Relaxed crystal structures

Mo2Te3 (P63/mcm), relaxed in r2SCAN+rVV10:
{"group": "P6_3/mcm", "cell": {"a": 6.949, "c": 5.989}, "sites": [["Mo", "4d", "1/3", "2/3", 0], ["Te", "6g", 0.3111, 0, 0.25]]}

Mo2Te3 (P21/m), relaxed in r2SCAN+rVV10:
{"group": "P2_1/m", "cell": {"a": 6.876, "b": 3.58, "c": 9.714, "beta": 103.76}, "sites": [["Mo", "2e", 0.3221, 0.25, 0.0043], ["Mo", "2e", 0.104, 0.25, 0.6289], ["Te", "2e", 0.5123, 0.25, 0.797], ["Te", "2e", 0.9724, 0.25, 0.1565], ["Te", "2e", 0.7224, 0.25, 0.5107]]}

Mo2Te3 (R-3), relaxed in r2SCAN+rVV10:
{"group": "R-3", "cell": {"a": 10.274, "c": 12.378}, "sites": [["Mo", "18f", 0.0087, 0.1573, 0.4097], ["Te", "18f", 0.3262, 0.3021, 0.414], ["Te", "6c", 0, 0, 0.2338], ["Te", "3a", 0, 0, 0]]}

Mo2Te3 (Cmcm), relaxed in r2SCAN+rVV10:
{"group": "Cmcm", "cell": {"a": 11.096, "b": 19.22, "c": 14.264}, "sites": [["Mo", "4c", 0, 0.3587, 0.25], ["Mo", "4c", 0, 0.0868, 0.25], ["Mo", "4c", 0, 0.796, 0.25], ["Mo", "4c", 0, 0.6494, 0.25], ["Mo", "8g", 0.2061, 0.2908, 0.25], ["Mo", "8g", 0.2068, 0.1539, 0.25], ["Mo", "8g", 0.1404, 0.509, 0.25], ["Mo", "8g", 0.3602, 0.4355, 0.25], ["Te", "8f", 0, 0.2228, 0.1399], ["Te", "8f", 0, 0.5561, 0.1109], ["Te", "8f", 0, 0.8889, 0.1096], ["Te", "16h", 0.3471, 0.2227, 0.1225], ["Te", "16h", 0.1738, 0.3957, 0.1234], ["Te", "16h", 0.1728, 0.0488, 0.1236]]}

Mo2Te3 (P-1), relaxed in r2SCAN+rVV10:
{"group": "P-1", "cell": {"a": 7.101, "b": 7.065, "c": 16.776, "alpha": 73.01, "beta": 98.78, "gamma": 93.43}, "sites": [["Mo", "2i", 0.1485, 0.6982, 0.337], ["Mo", "2i", 0.9373, 0.966, 0.1109], ["Mo", "2i", 0.2926, 0.9332, 0.2037], ["Mo", "2i", 0.7916, 0.7403, 0.2451], ["Mo", "2i", 0.0038, 0.0628, 0.259], ["Mo", "2i", 0.0749, 0.6049, 0.1882], ["Te", "2i", 0.8538, 0.8074, 0.4013], ["Te", "2i", 0.2475, 0.8446, 0.0545], ["Te", "2i", 0.4321, 0.5492, 0.2788], ["Te", "2i", 0.6501, 0.1191, 0.167], ["Te", "2i", 0.1416, 0.3041, 0.115], ["Te", "2i", 0.9414, 0.3626, 0.3337], ["Te", "2i", 0.3629, 0.0363, 0.3503], ["Te", "2i", 0.7195, 0.6423, 0.0954], ["Te", "2i", 0.3373, 0.6037, 0.498]]}

Mo2Te3 (P-1), relaxed in r2SCAN+rVV10:
{"group": "P-1", "cell": {"a": 7.063, "b": 7.095, "c": 39.569, "alpha": 89.63, "beta": 94.97, "gamma": 92.28}, "sites": [["Mo", "2i", 0.0897, 0.9434, 0.0458], ["Mo", "2i", 0.2537, 0.0814, 0.9922], ["Mo", "2i", 0.9578, 0.2518, 0.0143], ["Te", "2i", 0.7685, 0.1054, 0.068], ["Te", "2i", 0.3878, 0.7505, 0.0229], ["Te", "2i", 0.1116, 0.3939, 0.9564], ["Te", "2i", 0.3018, 0.2749, 0.0523], ["Mo", "2i", 0.1081, 0.9117, 0.2264], ["Mo", "2i", 0.9297, 0.0249, 0.1349], ["Mo", "2i", 0.273, 0.0496, 0.173], ["Mo", "2i", 0.765, 0.887, 0.1884], ["Mo", "2i", 0.9769, 0.2206, 0.1949], ["Mo", "2i", 0.0611, 0.7166, 0.1664], ["Te", "2i", 0.7854, 0.0749, 0.2483], ["Te", "2i", 0.2508, 0.8632, 0.1127], ["Te", "2i", 0.4065, 0.7189, 0.2038], ["Te", "2i", 0.6313, 0.2181, 0.1576], ["Te", "2i", 0.1312, 0.3623, 0.1371], ["Te", "2i", 0.9071, 0.5745, 0.2243], ["Te", "2i", 0.3204, 0.2434, 0.2331], ["Te", "2i", 0.7173, 0.6935, 0.1283], ["Mo", "2i", 0.1159, 0.8834, 0.4073], ["Mo", "2i", 0.9389, -0.0002, 0.3157], ["Mo", "2i", 0.2821, 0.0239, 0.3539], ["Mo", "2i", 0.7714, 0.8629, 0.3692], ["Mo", "2i", 0.9824, 0.1935, 0.3762], ["Mo", "2i", 0.0682, 0.6895, 0.3474], ["Te", "2i", 0.7997, 0.0472, 0.4297], ["Te", "2i", 0.2596, 0.8357, 0.2938], ["Te", "2i", 0.4139, 0.6933, 0.3852], ["Te", "2i", 0.6389, 0.1924, 0.3374], ["Te", "2i", 0.1381, 0.3369, 0.318], ["Te", "2i", 0.9108, 0.5472, 0.4044], ["Te", "2i", 0.3304, 0.2166, 0.4132], ["Te", "2i", 0.7239, 0.6702, 0.3088], ["Te", "2i", 0.2109, 0.846, 0.4766], ["Te", "2i", 0.5795, 0.666, 0.487], ["Te", "1g", 0, 0.5, 0.5]]}

Mo2Te3 (C2/c), relaxed in r2SCAN+rVV10:
{"group": "C2/c", "cell": {"a": 9.638, "b": 10.343, "c": 17.364, "beta": 104.04}, "sites": [["Mo", "8f", 0.0427, 0.0633, 0.1079], ["Mo", "8f", 0.823, 0.0875, 0.9794], ["Mo", "8f", 0.9127, 0.8501, 0.0352], ["Te", "8f", 0.142, 0.8257, 0.1645], ["Te", "8f", 0.962, 0.3088, 0.0563], ["Te", "8f", 0.6874, 0.8705, 0.8955], ["Te", "8f", 0.7618, 0.0009, 0.1156], ["Te", "4e", 0, 0.1322, 0.25]]}

Mo2Te3 (P-1), relaxed in r2SCAN+rVV10:
{"group": "P-1", "cell": {"a": 7.059, "b": 6.899, "c": 41.971, "alpha": 86.52, "beta": 95.56, "gamma": 91.07}, "sites": [["Mo", "2i", 0.0931, 0.8956, 0.1296], ["Mo", "2i", 0.9111, 0.0363, 0.0421], ["Mo", "2i", 0.2575, 0.0474, 0.0787], ["Mo", "2i", 0.7465, 0.8845, 0.0928], ["Mo", "2i", 0.9591, 0.2192, 0.0985], ["Mo", "2i", 0.0455, 0.7126, 0.0731], ["Te", "2i", 0.7668, 0.0599, 0.1489], ["Te", "2i", 0.2369, 0.8722, 0.0224], ["Te", "2i", 0.3938, 0.7017, 0.1092], ["Te", "2i", 0.6106, 0.2303, 0.0625], ["Te", "2i", 0.1126, 0.3736, 0.0433], ["Te", "2i", 0.892, 0.5581, 0.1282], ["Te", "2i", 0.3048, 0.2262, 0.1355], ["Te", "2i", 0.7003, 0.705, 0.0361], ["Mo", "2i", 0.0851, 0.8332, 0.3021], ["Mo", "2i", 0.9111, -0.0296, 0.2136], ["Mo", "2i", 0.254, -0.0189, 0.2506], ["Mo", "2i", 0.7417, 0.8232, 0.264], ["Mo", "2i", 0.9543, 0.156, 0.2693], ["Mo", "2i", 0.0432, 0.6472, 0.2454], ["Te", "2i", 0.7663, 0.0033, 0.3194], ["Te", "2i", 0.2356, 0.803, 0.1945], ["Te", "2i", 0.3906, 0.6413, 0.2828], ["Te", "2i", 0.6056, 0.1636, 0.2323], ["Te", "2i", 0.1124, 0.3091, 0.2148], ["Te", "2i", 0.8822, 0.4929, 0.2995], ["Te", "2i", 0.2961, 0.1617, 0.3072], ["Te", "2i", 0.6994, 0.6398, 0.2076], ["Mo", "2i", 0.2114, 0.9352, 0.423], ["Mo", "2i", 0.7103, 0.9355, 0.4234], ["Mo", "2i", 0.9925, 0.5686, 0.4199], ["Mo", "2i", 0.4273, 0.568, 0.4196], ["Te", "2i", 0.183, 0.7179, 0.3713], ["Te", "2i", 0.6873, 0.6789, 0.3783], ["Te", "2i", -0.0137, 0.8054, 0.4685], ["Te", "2i", 0.4832, 0.8036, 0.4685], ["Te", "2i", -0.0509, 0.1947, 0.3904], ["Te", "2i", 0.4425, 0.1942, 0.3904], ["Te", "2i", 0.2274, 0.3077, 0.4553], ["Te", "2i", 0.7254, 0.3303, 0.4511]]}

Mo2Te3 (P-1), relaxed in r2SCAN+rVV10:
{"group": "P-1", "cell": {"a": 6.964, "b": 7.119, "c": 9.669, "alpha": 90.33, "beta": 104.52, "gamma": 89.66}, "sites": [["Mo", "2i", 0.3196, 0.1563, 0.0001], ["Mo", "2i", 0.318, 0.5971, -0.0029], ["Mo", "2i", 0.1014, 0.1591, 0.632], ["Mo", "2i", 0.1092, 0.5938, 0.634], ["Te", "2i", 0.533, 0.126, 0.8114], ["Te", "2i", 0.5032, 0.6177, 0.7898], ["Te", "2i", 0.9567, 0.1225, 0.1589], ["Te", "2i", 0.9888, 0.6285, 0.1551], ["Te", "2i", 0.7323, 0.1236, 0.4947], ["Te", "2i", 0.7254, 0.6285, 0.5245]]}

Mo2Te3 (C2/c), relaxed in r2SCAN+rVV10:
{"group": "C2/c", "cell": {"a": 10.282, "b": 9.739, "c": 31.947, "beta": 92.38}, "sites": [["Mo", "8f", 0.8214, 0.2266, 0.1683], ["Mo", "8f", 0.6831, 0.2191, 0.0547], ["Mo", "8f", 0.838, 0.3939, 0.1023], ["Mo", "8f", 0.6646, 0.0568, 0.1218], ["Mo", "8f", 0.6016, 0.3257, 0.1296], ["Mo", "8f", 0.8983, 0.12, 0.0944], ["Te", "8f", 0.5852, 0.1547, 0.1974], ["Te", "8f", 0.926, 0.3024, 0.0283], ["Te", "8f", 0.0664, 0.2866, 0.1401], ["Te", "8f", 0.4372, 0.1614, 0.082], ["Te", "8f", 0.6142, 0.489, 0.0576], ["Te", "8f", 0.8858, 0.9573, 0.167], ["Te", "8f", 0.7563, 0.509, 0.1747], ["Te", "8f", 0.7415, 0.9472, 0.0468], ["Te", "8f", 0.8647, 0.3237, 0.2482]]}
